Relaxed structures: Y4SeSTe4

Films of Y4SeSTe4 with (100) faces were cut to different thicknesses. Each has the bulk's composition, and bare surfaces. Indices refer to the conventional cell of the ordered crystal (Imm2). On the hexagonal axes of the simpler crystal in which S and Se aren't told apart, (100) is of the type {11-20}. The in-plane lattice was held at the bulk's, and all atoms relaxed.

The (100) surface of Y4SeSTe4 (Imm2), 4.4 Å film, relaxed in LDA:
20
Lattice="7.699 0 0 0 19.1766 0 0 0 15.2195" pbc="T T F"
Se 3.333 14.382 5.788
S 3.334 4.794 5.884
Te 7.186 2.158 6.893
Te 7.186 7.43 6.893
Te 7.186 11.738 6.869
Te 7.186 17.027 6.869
Y 1.412 0 7.609
Y 5.261 0 7.61
Y 1.439 4.794 7.57
Y 5.234 4.794 7.564
Y 1.412 9.588 7.609
Y 5.261 9.588 7.61
Y 5.288 14.382 7.649
Y 1.385 14.382 7.655
Te 3.337 11.746 8.327
Te 3.337 17.019 8.327
Te 3.337 2.15 8.35
Te 3.337 7.439 8.35
S 7.183 14.382 9.335
Se 7.183 4.794 9.431

The (100) surface of Y4SeSTe4 (Imm2), 6.7 Å film, relaxed in LDA:
30
Lattice="7.699 0 0 0 19.1766 0 0 0 17.4381" pbc="T T F"
Se 3.582 14.382 6.389
S 3.856 4.794 6.482
Y 6.295 4.794 6.493
Te 6.598 1.838 6.64
Te 6.598 7.75 6.64
Te 6.613 11.443 6.563
Y 6.159 14.382 6.551
Te 6.613 17.322 6.563
Y 1.124 9.592 6.828
Y 1.124 19.173 6.828
Te 2.721 1.754 8.717
Se 0.007 4.794 8.721
Y 2.694 4.794 8.72
Te 2.721 7.835 8.717
Y 5.261 9.623 8.719
Te 2.658 11.36 8.72
Y 2.326 14.382 8.718
S 7.436 14.382 8.717
Te 2.658 17.405 8.72
Y 5.261 19.142 8.719
Y 1.124 0 10.609
Y 1.124 9.588 10.609
Te 6.595 1.838 10.8
Te 6.595 7.75 10.8
Y 6.292 4.794 10.948
Te 6.616 11.443 10.872
Y 6.162 14.382 10.885
Te 6.616 17.322 10.872
S 3.853 4.794 10.96
Se 3.585 14.382 11.047

The (100) surface of Y4SeSTe4 (Imm2), 8.9 Å film, relaxed in LDA:
40
Lattice="7.699 0 0 0 19.1766 0 0 0 19.6568" pbc="T T F"
Se 3.532 14.382 6.141
S 3.855 4.794 6.31
Te 6.619 11.489 6.612
Te 6.619 17.276 6.612
Te 6.643 1.851 6.675
Y 6.28 4.794 6.671
Te 6.643 7.737 6.675
Y 6.051 14.382 6.824
Y 1.132 9.632 6.998
Y 1.132 19.133 6.998
Y 2.575 4.794 8.464
Y 2.336 14.382 8.467
Y 5.225 9.622 8.636
Y 5.225 19.143 8.636
Te 2.716 1.76 8.774
Te 2.716 7.828 8.774
Te 2.664 11.374 8.851
S 7.525 14.382 8.914
Te 2.664 17.391 8.851
Se 7.659 4.794 8.97
S 3.676 4.794 10.742
Se 3.809 14.382 10.688
Te 6.514 1.785 10.806
Te 6.514 7.803 10.806
Te 6.565 11.349 10.882
Te 6.565 17.416 10.882
Y 1.375 0.034 11.021
Y 1.375 9.554 11.021
Y 6.185 4.794 11.191
Y 6.424 14.382 11.192
Y 4.981 0.043 12.658
Y 4.981 9.545 12.658
Y 2.201 4.794 12.831
Te 2.769 1.901 13.044
Te 2.769 7.688 13.044
Te 2.793 11.439 12.982
Y 2.43 14.382 12.988
Te 2.793 17.325 12.982
S 0.005 14.382 13.346
Se 7.381 4.794 13.516
